Relaxed point defects in Cd2Al2O5 (Ima2)

Each is one defect in a periodic cell, named by the atoms that it adds and removes. Nearby atoms may have rearranged, and its site needn't be the most stable one. Unless it was free, the lattice is the bulk crystal's, which may come from another functional.

One O vacancy (Al20Cd20O49, charge +2), loosely relaxed in r2SCAN:
89
Lattice="-6.9406 2.7023 7.9706 6.9406 2.7023 7.9706 -6.9406 8.1068 -2.6569" pbc="T T T"
O -1.906 3.093 -0.107
O -4.991 8.479 -0.146
Al -6.921 8.109 0.017
Cd -5.414 5.301 0.093
O -7.21 9.4 1.335
O -0.185 1.586 1.351
O -6.675 6.771 1.363
O -3.46 7.294 1.958
O -1.892 4.998 2.431
O -4.967 4.977 2.519
Cd -8.468 7.981 2.747
Cd -1.565 8.264 2.739
Cd 1.609 2.504 2.788
Cd -1.573 2.802 2.771
Al -0.066 5.571 2.762
Al -3.437 5.745 2.847
Cd -5.403 8.194 2.774
O 0.267 4.023 3.701
O -0.298 6.771 4.032
O -7.217 9.476 3.98
O -6.675 6.666 4.089
O -3.435 6.203 4.588
O -10.374 9.986 4.593
O -1.939 3.126 5.128
O 1.924 2.286 5.178
O -4.991 3.087 5.173
O -8.861 7.671 5.236
O -5.01 8.488 5.184
O -1.966 8.537 5.164
Al -0.013 2.67 5.28
Cd -5.364 5.258 5.342
Al -6.943 8.121 5.34
Al -0.017 8.147 5.315
Cd 1.564 5.559 5.439
Cd -5.406 10.695 5.354
Cd -1.55 10.693 5.406
Al -3.452 2.338 5.512
Al 3.452 3.061 5.515
Cd -1.562 5.302 5.474
Al -3.469 7.741 5.515
Al -10.396 8.457 5.522
O 0.26 4.084 6.51
O -7.281 3.987 6.554
O -7.199 9.457 6.621
O 0.264 9.504 6.617
O -0.258 6.834 6.656
O -6.657 6.84 6.897
O 3.475 3.522 7.252
O -3.464 7.292 7.254
O -10.429 8.904 7.259
O -5.02 4.978 7.762
O -1.963 4.985 7.807
Al -6.996 5.24 7.777
O 1.965 5.829 7.813
O -4.98 10.433 7.805
O -1.922 10.441 7.773
O -8.886 11.206 7.824
Al -6.942 10.806 7.933
Cd -5.358 2.782 8.036
Al 0.008 5.43 7.952
Cd -8.506 7.993 7.984
Cd -5.345 8.3 8.028
Cd -1.533 2.821 8.052
Cd -1.548 8.239 8.059
Al 3.481 5.052 8.184
Al -3.492 5.749 8.15
Al -10.403 10.432 8.188
Al -3.455 11.186 8.168
O 0.274 4.074 9.234
O -0.282 6.734 9.286
O -7.197 9.387 9.256
O -6.678 12.081 9.282
O 3.47 4.618 9.922
O -3.512 6.196 9.886
O -3.447 11.605 9.913
O -5.069 8.463 10.38
O -1.994 8.52 10.501
Al 0.013 8.076 10.618
Cd -1.556 5.28 10.67
Cd 1.521 5.498 10.686
Cd -5.377 10.724 10.704
Al -3.524 7.73 10.804
O -0.262 6.735 11.909
O -6.687 12.188 11.937
O -3.532 7.293 12.544
O -1.981 4.999 13.079
O -4.975 10.406 13.084
Al -0.009 5.366 13.231
Cd -1.567 8.191 13.233

One Cd vacancy (Al20Cd19O50, charge -2), loosely relaxed in r2SCAN:
89
Lattice="-6.9406 2.7023 7.9706 6.9406 2.7023 7.9706 -6.9406 8.1068 -2.6569" pbc="T T T"
O -1.958 3.106 -0.132
Al -6.875 8.104 -0.063
O -5.005 8.511 0.04
Cd -5.404 5.287 0.051
O -0.266 1.406 1.348
O -6.679 6.771 1.328
O -7.231 9.427 1.325
O -3.424 7.284 1.963
O -4.975 4.996 2.478
O -1.951 4.965 2.521
Al -6.939 5.411 2.639
Cd -1.53 2.786 2.705
Cd -8.489 8.004 2.705
Cd -5.41 8.215 2.672
Cd -1.517 8.232 2.735
Al -3.461 5.755 2.872
O 0.302 4.047 3.948
O -6.658 6.724 3.978
O -0.261 6.691 3.964
O -7.21 9.467 3.958
O -3.48 6.209 4.61
O -10.353 10 4.571
O -4.991 3.116 5.084
O -1.97 3.13 5.137
O 1.955 2.29 5.206
O -8.926 7.696 5.169
O -4.991 8.513 5.172
O -1.958 8.522 5.151
Al 0.001 2.687 5.281
Al -6.955 8.106 5.282
Al 0.033 8.127 5.287
Cd -1.334 10.697 5.348
Cd -5.395 5.268 5.449
Cd -1.533 5.284 5.366
Cd -8.473 5.532 5.388
Cd 1.52 5.52 5.368
Cd -5.409 10.687 5.354
Al -3.495 2.359 5.548
Al 3.481 3.056 5.535
Al -3.465 7.755 5.52
Al -10.445 8.533 5.508
O 0.261 4.013 6.612
O -7.237 4.063 6.571
O -0.257 6.734 6.589
O -6.703 6.805 6.624
O -7.221 9.452 6.605
O 0.207 9.365 6.674
O 3.509 3.476 7.277
O -3.435 7.323 7.262
O -10.408 8.913 7.271
O -1.951 5.002 7.822
O -4.999 5.088 7.79
O 1.962 5.797 7.804
O -4.99 10.376 7.812
O -1.957 10.419 7.837
O -8.901 11.227 7.809
Al -0.008 5.396 7.936
Al -6.944 10.804 7.937
Cd -1.571 2.819 8.029
Al -6.856 5.334 7.953
Cd -8.463 7.963 8.011
Cd -5.408 8.197 8.018
Cd -1.501 8.251 7.998
Al 3.479 5.016 8.176
Al -3.475 5.77 8.172
Al -10.414 10.446 8.185
Al -3.479 11.167 8.174
O -6.663 12.135 9.246
O 0.275 4.071 9.259
O -6.662 6.743 9.272
O -0.264 6.739 9.256
O -7.219 9.471 9.268
O 3.443 4.594 9.917
O -3.464 6.216 9.92
O -3.492 11.63 9.909
O -4.978 8.528 10.474
O -1.957 8.525 10.494
Cd -5.41 5.256 10.639
Al -6.938 8.09 10.598
Cd -1.528 5.291 10.697
Cd 1.53 5.528 10.691
Cd -5.405 10.704 10.701
Al -3.469 7.744 10.844
O -0.269 6.773 11.906
O -6.743 12.119 11.873
O -3.481 7.299 12.584
O -1.958 5.001 13.082
O -4.991 10.396 13.127
Al 0.041 5.405 13.28

One Cd vacancy (Al20Cd19O50, charge -1, atomic moments summing to 0.9 μB), relaxed in r2SCAN:
89
Lattice="-6.9406 2.7023 7.9706 6.9406 2.7023 7.9706 -6.9406 8.1068 -2.6569" pbc="T T T"
O -1.952 3.094 -0.134
Al -6.872 8.11 -0.058
O -5.011 8.516 0.044
Cd -5.39 5.28 0.07
O -0.263 1.393 1.338
O -6.685 6.772 1.305
O -7.229 9.438 1.307
O -3.428 7.285 1.959
O -4.978 4.997 2.477
O -1.946 4.971 2.516
Cd -1.55 2.796 2.711
Cd -8.497 8.006 2.717
Cd -5.4 8.218 2.68
Cd -1.531 8.229 2.732
Al -3.46 5.755 2.869
O 0.295 4.058 3.948
O -7.21 9.469 3.944
O -6.656 6.726 3.964
O -0.262 6.702 3.961
O -3.473 6.212 4.607
O -10.351 10.001 4.566
O -4.998 3.114 5.083
O -1.968 3.13 5.127
O -1.95 8.52 5.149
O 1.948 2.296 5.196
O -8.925 7.695 5.166
O -4.992 8.516 5.168
Al 0 2.697 5.285
Al -6.953 8.106 5.276
Al 0.032 8.117 5.286
Cd -5.379 5.271 5.446
Cd -1.543 5.284 5.382
Cd -8.477 5.534 5.396
Cd 1.54 5.516 5.379
Cd -5.412 10.689 5.362
Cd -1.386 10.694 5.36
Al -3.494 2.362 5.544
Al 3.479 3.053 5.532
Al -3.465 7.758 5.518
Al -10.446 8.535 5.505
O -7.239 4.04 6.59
O 0.257 4.023 6.613
O -6.705 6.795 6.62
O -0.252 6.755 6.591
O -7.221 9.446 6.603
O 0.219 9.382 6.654
O 3.502 3.474 7.275
O -3.434 7.324 7.26
O -10.417 8.913 7.27
O -1.943 5.009 7.817
O -5.001 5.086 7.787
O 1.96 5.798 7.8
O -4.991 10.373 7.815
O -1.951 10.419 7.817
O -8.897 11.224 7.815
Al -6.85 5.339 7.949
Al -0.005 5.398 7.946
Al -6.944 10.796 7.936
Cd -1.578 2.821 8.036
Cd -8.474 7.96 8.006
Cd -5.405 8.194 8.016
Cd -1.517 8.25 8.014
Al 3.476 5.016 8.174
Al -3.475 5.767 8.166
Al -10.417 10.45 8.181
Al -3.477 11.164 8.17
O 0.277 4.079 9.277
O -6.666 6.725 9.278
O -0.266 6.744 9.256
O -7.215 9.462 9.268
O -6.664 12.115 9.276
O 3.444 4.594 9.915
O -3.456 6.216 9.915
O -3.483 11.631 9.904
O -4.982 8.518 10.47
O -1.953 8.528 10.49
Al -6.939 8.088 10.593
Al -0.002 8.11 10.609
Cd -5.385 5.266 10.651
Cd -1.532 5.286 10.701
Cd 1.532 5.526 10.698
Cd -5.379 10.693 10.7
Al -3.465 7.744 10.841
O -0.272 6.771 11.918
O -6.739 12.125 11.887
O -3.474 7.296 12.581
O -1.954 4.995 13.094
O -4.997 10.398 13.118
Al 0.043 5.408 13.275

One Al vacancy (Al19Cd20O50, charge -3), relaxed in r2SCAN:
89
Lattice="-6.9406 2.7023 7.9706 6.9406 2.7023 7.9706 -6.9406 8.1068 -2.6569" pbc="T T T"
O -2.019 3.174 -0.278
O -4.659 8.664 -0.155
Cd -5.418 5.336 -0.087
O -0.303 1.699 1.313
O -6.644 6.457 1.29
O -7.306 9.504 1.539
O -3.429 7.219 1.901
Cd -5.544 8.191 2.126
O -1.95 4.927 2.507
Cd -8.42 7.952 2.63
Cd 1.385 2.494 2.651
O -4.952 4.936 2.688
Al -6.902 5.358 2.688
Cd -1.556 2.726 2.843
Cd -1.585 8.238 2.795
Al -3.444 5.743 2.897
O -6.601 6.919 3.821
O 0.301 3.989 3.864
O -0.263 6.59 4.067
O -7.177 9.643 4.155
O -3.442 6.256 4.614
O -10.472 10.041 4.648
O -8.884 7.728 5.037
O -1.94 8.529 5.079
O -5.021 3.095 5.18
O -2.02 3.203 5.241
Al -6.902 8.113 5.248
Al 0.022 8.068 5.205
O 1.947 2.248 5.301
Cd -5.378 5.271 5.305
Cd 1.527 5.508 5.31
Cd -5.367 10.664 5.282
Al 0.009 2.728 5.368
O -4.978 8.516 5.408
Cd -1.555 5.328 5.473
Al -10.396 8.465 5.464
Al -3.505 2.368 5.577
Al 3.468 3.043 5.557
Al -3.423 7.774 5.562
Cd -1.42 10.742 5.701
O -6.713 6.632 6.445
O 0.334 9.347 6.413
O 0.276 4.161 6.526
O -7.224 3.885 6.736
O -0.284 6.818 6.712
O -7.203 9.278 6.757
O -10.359 8.891 7.21
O 3.508 3.516 7.278
O -3.366 7.279 7.282
O -2.408 10.171 7.592
O -4.965 5.025 7.768
O -8.781 11.188 7.77
O -1.944 4.962 7.871
Al -6.944 5.459 7.871
O 1.95 5.848 7.865
Cd -5.331 8.263 7.903
Al 0.014 5.391 7.977
Cd -1.393 8.354 8.026
Al -6.953 10.812 7.966
Cd -1.547 2.788 8.093
Cd -8.468 7.994 8.104
O -5.136 10.458 8.054
Al 3.468 5.055 8.165
Al -3.452 5.768 8.201
Al -10.258 10.398 8.155
Al -3.59 11.202 8.19
Cd -5.451 2.903 8.328
O 0.333 3.918 9.139
O -6.636 6.95 9.091
O -0.26 6.537 9.441
O -7.284 9.609 9.43
O 3.446 4.611 9.906
O -3.52 6.191 9.934
O -3.439 11.671 9.917
O -4.992 8.522 10.511
O -1.968 8.483 10.507
Cd 1.516 5.512 10.638
Al -6.93 8.101 10.593
Cd -5.399 10.68 10.582
Cd -1.6 5.297 10.763
Al -3.491 7.72 10.836
O -6.675 12.008 11.746
O 0.203 4.2 11.805
O -0.279 6.922 12.089
O -3.489 7.262 12.576
O -1.982 4.994 13.07
O -4.929 10.328 13.085
Al 0.01 5.399 13.3
Cd -1.582 8.245 13.358

One Al vacancy (Al19Cd20O50, charge -2, atomic moments summing to 0.9 μB), relaxed in r2SCAN:
89
Lattice="-6.9406 2.7023 7.9706 6.9406 2.7023 7.9706 -6.9406 8.1068 -2.6569" pbc="T T T"
O -2.014 3.169 -0.272
O -4.675 8.655 -0.166
Cd -5.4 5.322 -0.079
O -0.299 1.681 1.314
O -6.634 6.478 1.274
O -7.304 9.499 1.532
O -3.435 7.223 1.897
Cd -5.534 8.209 2.122
O -1.952 4.923 2.501
Cd 1.406 2.504 2.642
Cd -8.443 7.964 2.645
O -4.96 4.939 2.673
Al -6.899 5.359 2.688
Cd -1.555 2.727 2.845
Cd -1.587 8.235 2.795
Al -3.446 5.742 2.888
O -6.597 6.92 3.794
O 0.296 3.984 3.862
O -0.268 6.589 4.067
O -7.184 9.638 4.135
O -3.439 6.257 4.605
O -10.477 10.044 4.65
O -8.884 7.728 5.027
O -1.93 8.526 5.084
O -5.023 3.099 5.183
O -2.015 3.197 5.229
Al 0.01 8.039 5.217
Al -6.899 8.112 5.24
O 1.945 2.25 5.292
Cd -5.365 5.271 5.304
Cd 1.539 5.5 5.302
Cd -5.372 10.667 5.292
Al 0.01 2.739 5.359
O -4.981 8.517 5.393
Cd -1.564 5.324 5.477
Al -10.396 8.464 5.464
Al -3.505 2.369 5.576
Al 3.471 3.04 5.557
Al -3.425 7.775 5.553
Cd -1.449 10.744 5.693
O -6.713 6.63 6.426
O 0.337 9.343 6.421
O 0.278 4.163 6.525
O -0.277 6.83 6.716
O -7.205 9.284 6.745
O -7.221 3.885 6.751
O -10.36 8.89 7.21
O 3.501 3.518 7.278
O -3.373 7.277 7.274
O -2.391 10.171 7.602
O -4.968 5.03 7.77
O -8.782 11.194 7.774
O -1.937 4.967 7.86
Al -6.946 5.462 7.866
O 1.946 5.845 7.871
Cd -5.334 8.262 7.903
Al 0.018 5.389 7.977
Al -6.953 10.81 7.971
Cd -1.55 2.79 8.097
Cd -8.472 7.995 8.101
Cd -1.431 8.332 8.058
Al -10.262 10.402 8.15
O -5.136 10.456 8.051
Al 3.468 5.055 8.17
Al -3.448 5.767 8.196
Al -3.587 11.196 8.192
Cd -5.448 2.914 8.313
O -6.642 6.937 9.09
O 0.331 3.932 9.155
O -0.259 6.562 9.43
O -7.284 9.607 9.43
O 3.45 4.608 9.911
O -3.505 6.19 9.93
O -3.448 11.669 9.921
O -4.994 8.516 10.511
O -1.962 8.487 10.493
Cd 1.518 5.508 10.65
Al -6.934 8.098 10.591
Cd -5.399 10.674 10.594
Cd -1.593 5.297 10.77
Al -3.486 7.72 10.832
O 0.21 4.188 11.84
O -6.658 12.029 11.797
O -0.281 6.924 12.089
O -3.481 7.256 12.57
O -1.972 4.991 13.087
O -4.936 10.327 13.099
Al 0.008 5.415 13.309
Cd -1.592 8.244 13.365

One interstitial O atom (Al20Cd20O51, charge -2), loosely relaxed in r2SCAN:
91
Lattice="-6.9406 2.7023 7.9706 6.9406 2.7023 7.9706 -6.9406 8.1068 -2.6569" pbc="T T T"
O -4.966 8.547 -0.161
Al -6.898 8.1 -0.024
Cd -5.289 5.265 0.133
O -3.418 4.424 1.11
O -0.219 1.209 1.162
O -6.619 6.894 1.435
O -3.458 7.177 1.888
Cd -1.511 2.846 2.63
Al -3.447 5.498 2.625
Cd -8.421 7.96 2.64
Cd -1.584 8.177 2.69
Cd 1.581 2.598 2.809
Cd -5.306 8.135 2.836
O -5.142 5.029 2.874
O -1.765 5.025 2.945
O -0.239 1.453 3.831
O -0.149 6.916 3.826
O -7.18 9.329 3.833
O 0.434 4.17 4.106
O -6.796 6.64 4.106
O -3.471 6.244 4.545
O -10.406 10.014 4.53
O -4.968 3.024 5.048
O -4.958 8.538 5.14
O 1.999 2.247 5.199
O -1.909 3.072 5.19
Cd -1.552 5.273 5.235
O -8.882 7.716 5.248
O -1.928 8.532 5.218
Al 0.03 2.672 5.302
Cd -5.334 5.27 5.302
Al -6.941 8.119 5.301
Al 0.021 8.118 5.289
Cd -1.578 10.74 5.288
Cd 1.585 5.518 5.443
Al -3.442 2.316 5.459
Al -3.451 7.725 5.501
Al -10.401 8.505 5.47
Cd -5.332 10.759 5.456
Al 3.474 3.091 5.607
O -7.03 4.145 6.45
O -0.317 6.636 6.465
O -7.182 9.59 6.49
O 0.197 3.858 6.749
O -6.609 6.924 6.735
O 0.318 9.277 6.765
O -10.411 9.071 7.115
O 3.45 3.633 7.314
O -3.447 7.31 7.257
O -8.749 5.662 7.692
O 1.857 5.719 7.671
O -4.941 5 7.788
O -4.973 10.402 7.824
Cd -1.533 2.813 7.935
O -1.927 5.005 7.94
Al -6.877 5.384 7.903
Al 0.002 5.391 7.916
Cd -8.546 7.92 7.928
Cd -1.484 8.219 7.94
O -1.908 10.391 7.867
O -8.873 11.233 7.902
Al -6.963 10.787 7.964
Cd -5.359 2.815 8.081
Cd -5.39 8.219 8.082
Al -3.454 5.786 8.175
Al -10.4 10.456 8.167
Al -3.439 11.155 8.17
Al 3.488 5.38 8.293
O -0.191 6.865 9.149
O -7.237 9.29 9.14
O 0.288 4.201 9.417
O -6.691 6.58 9.4
O -6.723 11.973 9.419
O 3.497 4.575 9.937
O -3.48 6.218 9.91
O -3.43 11.563 9.915
O -4.959 8.51 10.416
O -1.943 8.5 10.469
Cd -1.535 5.265 10.566
Al -6.897 8.104 10.639
Al -0.02 8.089 10.646
Cd 1.556 5.532 10.726
Cd -5.366 10.719 10.739
Al -3.455 7.736 10.833
O -0.391 6.605 11.826
O -6.644 12.316 12.081
O -3.446 7.269 12.557
O -4.952 10.398 13.097
O -1.946 4.976 13.335
Al -0.007 5.375 13.269
Cd -1.528 8.21 13.331

One interstitial O atom (Al20Cd20O51, charge -1, atomic moments summing to 0.9 μB), relaxed in r2SCAN:
91
Lattice="-6.9406 2.7023 7.9706 6.9406 2.7023 7.9706 -6.9406 8.1068 -2.6569" pbc="T T T"
O -1.824 3.016 -0.223
O -4.965 8.538 -0.173
Al -6.902 8.099 -0.026
Cd -5.326 5.29 0.112
O -0.23 1.212 1.166
O -3.427 4.404 1.166
O -6.613 6.888 1.425
O -3.458 7.183 1.887
Cd -8.425 7.968 2.634
Cd -1.491 2.819 2.655
Al -3.442 5.547 2.678
Cd -1.577 8.188 2.675
Cd 1.593 2.593 2.811
O -5.131 5.017 2.798
Cd -5.315 8.157 2.811
O -1.766 5.015 2.889
O -0.219 1.444 3.843
O -0.161 6.902 3.817
O -7.18 9.332 3.835
O 0.415 4.174 4.102
O -6.77 6.624 4.094
O -3.476 6.215 4.529
O -10.4 10.015 4.545
O -4.973 3.049 5.071
O -4.957 8.524 5.122
O 2.001 2.264 5.2
O -1.908 3.08 5.186
Cd -1.536 5.271 5.228
O -1.931 8.513 5.199
Al 0.042 2.677 5.309
Cd -5.35 5.274 5.329
O -8.873 7.714 5.252
Al -6.927 8.119 5.291
Al 0.013 8.113 5.281
Cd -1.58 10.716 5.299
Cd 1.582 5.521 5.449
Al -3.444 2.327 5.474
Al -3.453 7.711 5.486
Al -10.399 8.499 5.473
Cd -5.326 10.745 5.457
Al 3.479 3.103 5.602
O -7.079 4.165 6.464
O -0.312 6.632 6.462
O -7.175 9.584 6.487
O -6.61 6.922 6.733
O 0.228 3.874 6.752
O 0.298 9.281 6.753
O -10.413 9.029 7.143
O -3.449 7.289 7.238
O 3.459 3.653 7.313
O 1.868 5.762 7.71
O -4.951 4.994 7.786
O -4.972 10.402 7.817
Cd -1.523 2.813 7.935
O -1.927 4.996 7.929
Al -6.871 5.388 7.922
Al -0.01 5.396 7.927
Cd -8.51 7.947 7.897
Cd -1.503 8.219 7.935
O -1.91 10.393 7.872
O -8.87 11.221 7.898
Al -6.957 10.788 7.959
Cd -5.361 2.809 8.085
Cd -5.373 8.218 8.074
Al -3.455 5.774 8.171
Al -10.4 10.451 8.162
Al -3.442 11.152 8.181
Al 3.48 5.324 8.303
O -0.208 6.866 9.147
O -7.234 9.29 9.132
O 0.285 4.2 9.413
O -6.684 6.578 9.403
O -6.719 11.974 9.422
O -3.474 6.218 9.907
O -3.438 11.577 9.922
O 3.496 4.58 9.958
O -4.957 8.512 10.408
O -1.943 8.509 10.469
Cd -1.54 5.26 10.578
Al -6.877 8.103 10.62
Al -0.038 8.088 10.627
Cd -5.363 10.717 10.744
Cd 1.538 5.495 10.757
Al -3.455 7.739 10.829
O -0.371 6.609 11.824
O -6.65 12.319 12.081
O -3.447 7.284 12.559
O -4.955 10.398 13.097
O -1.945 4.985 13.331
Al -0.018 5.38 13.277
Cd -1.528 8.222 13.319

One interstitial Cd atom (Al20Cd21O50, charge +2), loosely relaxed in r2SCAN:
91
Lattice="-6.9406 2.7023 7.9706 6.9406 2.7023 7.9706 -6.9406 8.1068 -2.6569" pbc="T T T"
O -4.973 8.48 -0.191
O -1.989 3.102 -0.138
Al -6.946 8.123 -0.036
Cd -3.406 4.462 1.012
O -0.28 1.292 1.215
O -6.634 6.841 1.369
O -3.463 7.303 2
O -4.889 4.995 2.589
Al -6.906 5.392 2.633
Cd -8.456 7.979 2.641
Cd -1.486 2.792 2.744
O -2.015 5.01 2.668
Cd -5.4 8.25 2.695
Al -3.47 5.91 3.107
O -0.27 6.833 3.845
O -7.171 9.35 3.837
O -0.221 1.408 3.875
O -6.633 6.612 4.045
O 0.25 4.18 4.064
O -10.4 9.985 4.638
O -3.455 6.194 4.809
O 1.963 2.309 5.079
O -4.949 8.504 5.094
O -4.971 3.092 5.165
O -1.918 3.074 5.236
Al -6.833 8.101 5.219
Al -0.055 8.102 5.239
O -1.941 8.491 5.195
Al 0.031 2.695 5.295
O -8.841 7.714 5.279
Cd -1.469 10.644 5.313
Cd -1.496 5.246 5.373
Cd 1.559 5.508 5.4
Cd -5.377 10.675 5.417
Al 3.494 3.022 5.461
Cd -5.389 5.258 5.466
Al -10.401 8.449 5.534
Al -3.456 2.327 5.553
Al -3.459 7.778 5.599
O -7.212 4.149 6.519
O -0.206 6.678 6.532
O -7.123 9.587 6.458
O 0.187 9.412 6.628
O 0.303 3.93 6.736
O -6.59 6.885 6.71
O 3.506 3.335 7.22
O -3.462 7.33 7.331
O -10.435 8.837 7.327
Cd -8.231 8.093 7.686
O -4.983 5.004 7.841
O 2.084 5.787 7.801
Cd 1.296 8.033 7.835
O -4.962 10.405 7.786
O -8.871 11.152 7.848
O -1.925 5.013 7.867
O -1.926 10.413 7.915
Al -6.9 10.819 7.938
Cd -1.527 2.828 7.96
Al -6.921 5.396 7.969
Al -0.012 5.385 7.971
Cd -5.376 2.815 8.068
Al 3.52 4.809 8.105
Cd -1.593 8.255 8.079
Al -3.458 5.764 8.203
Cd -5.322 8.227 8.161
Al -10.408 10.425 8.209
Al -3.457 11.168 8.199
O -0.181 6.856 9.163
O -7.198 9.347 9.156
O 0.279 4.205 9.393
O -6.744 6.638 9.386
O -6.641 12.002 9.373
O 3.505 4.581 9.893
O -3.451 6.203 9.942
O -3.467 11.618 9.93
O -4.971 8.5 10.471
O -1.923 8.506 10.533
Al -6.944 8.105 10.607
Cd -8.435 10.945 10.587
Cd -1.532 5.241 10.651
Cd -5.381 5.283 10.711
Cd 1.554 5.461 10.801
Cd -5.366 10.693 10.759
Al -3.453 7.733 10.861
O -0.219 6.654 11.81
O -6.674 12.28 12
O -3.454 7.306 12.601
O -1.916 4.994 13.084
O -4.987 10.407 13.131
Cd -1.499 8.232 13.233
Al 0.011 5.399 13.252

One interstitial Cd atom (Al20Cd21O50, charge +1, atomic moments summing to 0.7 μB), loosely relaxed in r2SCAN:
91
Lattice="-6.9406 2.7023 7.9706 6.9406 2.7023 7.9706 -6.9406 8.1068 -2.6569" pbc="T T T"
O -1.98 3.045 -0.174
O -4.976 8.493 -0.175
Al -6.947 8.124 -0.031
Cd -3.41 4.462 1.012
O -0.264 1.297 1.222
O -6.64 6.842 1.372
O -3.46 7.311 2.007
Al -6.896 5.391 2.641
Cd -1.49 8.239 2.628
Cd -1.5 2.794 2.735
O -4.903 5.008 2.658
O -1.995 5.022 2.727
Cd -8.46 7.975 2.651
Cd -5.4 8.244 2.706
Al -3.463 5.914 3.116
O -7.17 9.359 3.845
O -0.233 1.405 3.878
O -0.253 6.83 3.859
O -6.656 6.624 4.046
O 0.27 4.172 4.063
O -10.399 9.996 4.61
O -3.455 6.205 4.821
O 1.961 2.303 5.083
O -4.958 8.502 5.109
O -4.971 3.086 5.155
O -1.918 3.076 5.22
O -8.847 7.717 5.242
Al -6.849 8.104 5.227
Al -0.046 8.105 5.243
O -1.938 8.492 5.189
Al 0.024 2.691 5.291
Cd -1.463 10.651 5.316
Cd -1.493 5.25 5.371
Cd 1.567 5.509 5.4
Cd -5.391 10.677 5.413
Al -3.454 2.328 5.53
Al 3.495 3.012 5.459
Cd -5.39 5.26 5.451
Al -10.398 8.462 5.509
Al -3.458 7.788 5.605
O -7.184 4.134 6.523
O -0.207 6.692 6.542
O -7.132 9.579 6.471
O 0.189 9.415 6.63
O 0.274 3.927 6.727
O -6.611 6.883 6.711
O 3.501 3.308 7.219
O -3.459 7.343 7.338
O -10.433 8.902 7.268
Cd -8.265 8.093 7.705
O -4.978 5.012 7.838
O 2.056 5.728 7.772
Cd 1.336 8.044 7.833
O -4.966 10.397 7.792
O -1.922 5.027 7.87
O -1.925 10.403 7.905
Al -6.901 10.818 7.946
O -8.868 11.167 7.858
Cd -1.535 2.835 7.97
Al -6.925 5.394 7.962
Al 0.004 5.385 7.968
Cd -5.368 2.817 8.071
Al 3.512 4.794 8.091
Cd -1.573 8.245 8.082
Al -3.456 5.774 8.201
Cd -5.337 8.22 8.157
Al -10.406 10.436 8.213
Al -3.456 11.155 8.191
O -0.155 6.849 9.172
O -7.188 9.361 9.174
O 0.274 4.193 9.39
O -6.758 6.644 9.38
O -6.637 12.014 9.369
O 3.501 4.558 9.878
O -3.454 6.2 9.94
O -3.463 11.612 9.919
O -4.971 8.493 10.47
O -1.923 8.495 10.518
Al -6.947 8.105 10.618
Cd -1.528 5.249 10.652
Cd -5.389 5.289 10.711
Cd 1.56 5.47 10.787
Cd -5.364 10.69 10.751
Al -3.452 7.728 10.858
O -0.23 6.66 11.82
O -6.671 12.274 11.998
O -3.45 7.293 12.594
O -1.911 4.991 13.089
O -4.982 10.41 13.118
Al 0.017 5.397 13.251
Cd -1.505 8.227 13.256

One interstitial Al atom (Al21Cd20O50, charge +3), loosely relaxed in r2SCAN:
91
Lattice="-6.9406 2.7023 7.9706 6.9406 2.7023 7.9706 -6.9406 8.1068 -2.6569" pbc="T T T"
O -4.98 8.476 -0.169
O -1.935 3.066 -0.064
Al -6.88 8.044 -0.015
O -0.16 1.319 1.252
O -6.609 6.648 1.296
O -7.112 9.349 1.361
O -3.468 7.384 1.922
Cd -1.171 2.699 2.57
O -4.707 4.744 2.695
O -2.179 4.766 2.701
Cd -5.427 8.21 2.735
Cd -8.447 7.994 2.755
Cd -1.518 8.222 2.766
Al -3.457 5.959 2.865
Al -3.47 3.614 3.496
O 0.329 3.979 3.902
O -6.693 6.727 3.913
O -0.264 6.659 3.989
O -7.274 9.568 3.979
O -3.478 6.257 4.615
O -10.423 10 4.66
O -4.733 3.145 4.809
O -2.227 3.145 4.802
O -5.02 8.52 5.139
O -1.942 8.527 5.125
O 1.99 2.28 5.242
O -8.89 7.691 5.163
Al 0.166 2.683 5.284
Cd -5.453 5.279 5.33
Al -6.954 8.098 5.301
Al 0.003 8.1 5.302
Cd -1.524 5.288 5.379
Cd -8.509 5.526 5.438
Cd 1.544 5.534 5.395
Cd -5.422 10.678 5.394
Cd -1.526 10.692 5.408
Al -3.48 7.791 5.52
Al -10.416 8.43 5.548
Al -3.481 2.198 5.607
Al 3.465 3.105 5.619
O 0.216 4.086 6.513
O -7.173 4.011 6.578
O -6.686 6.739 6.582
O 0.242 9.433 6.606
O -0.275 6.811 6.655
O -7.188 9.37 6.671
O -3.481 7.357 7.257
O -10.411 8.841 7.294
O 3.464 3.539 7.379
O -4.969 4.984 7.744
O -1.989 4.983 7.73
O -1.947 10.489 7.825
O -8.916 11.191 7.769
Al -6.863 5.392 7.899
Al -0.09 5.394 7.902
O 1.906 5.767 7.942
O -5.009 10.487 7.852
Cd -5.415 2.81 8.047
Cd -8.456 7.936 8.02
Cd 1.502 7.933 7.981
Cd -5.411 8.261 7.998
Cd -1.554 8.263 8.008
Al -7.015 10.755 7.956
Cd -1.553 2.806 8.072
Al -3.478 5.792 8.121
Al -10.412 10.405 8.138
Al 3.461 5.082 8.297
Al -3.475 11.2 8.269
O 0.169 3.974 9.173
O -6.663 6.75 9.243
O -0.341 6.685 9.309
O -7.308 9.427 9.331
O -6.791 12.118 9.27
O -3.48 6.239 9.873
O -3.477 11.488 10.031
O 3.472 4.841 10.213
O -1.996 8.544 10.44
Cd 1.168 5.415 10.506
O -4.991 8.528 10.462
Al -6.815 8.082 10.616
Al -0.194 8.094 10.606
Cd -5.257 5.228 10.722
Cd -1.694 5.246 10.746
Cd -5.457 10.676 10.686
Al -3.487 7.755 10.838
O -0.322 6.768 11.933
O -6.619 12.2 11.888
O -3.478 7.295 12.585
O -2.001 4.992 13.179
Al -0.166 5.386 13.245
O -5.005 10.389 13.159
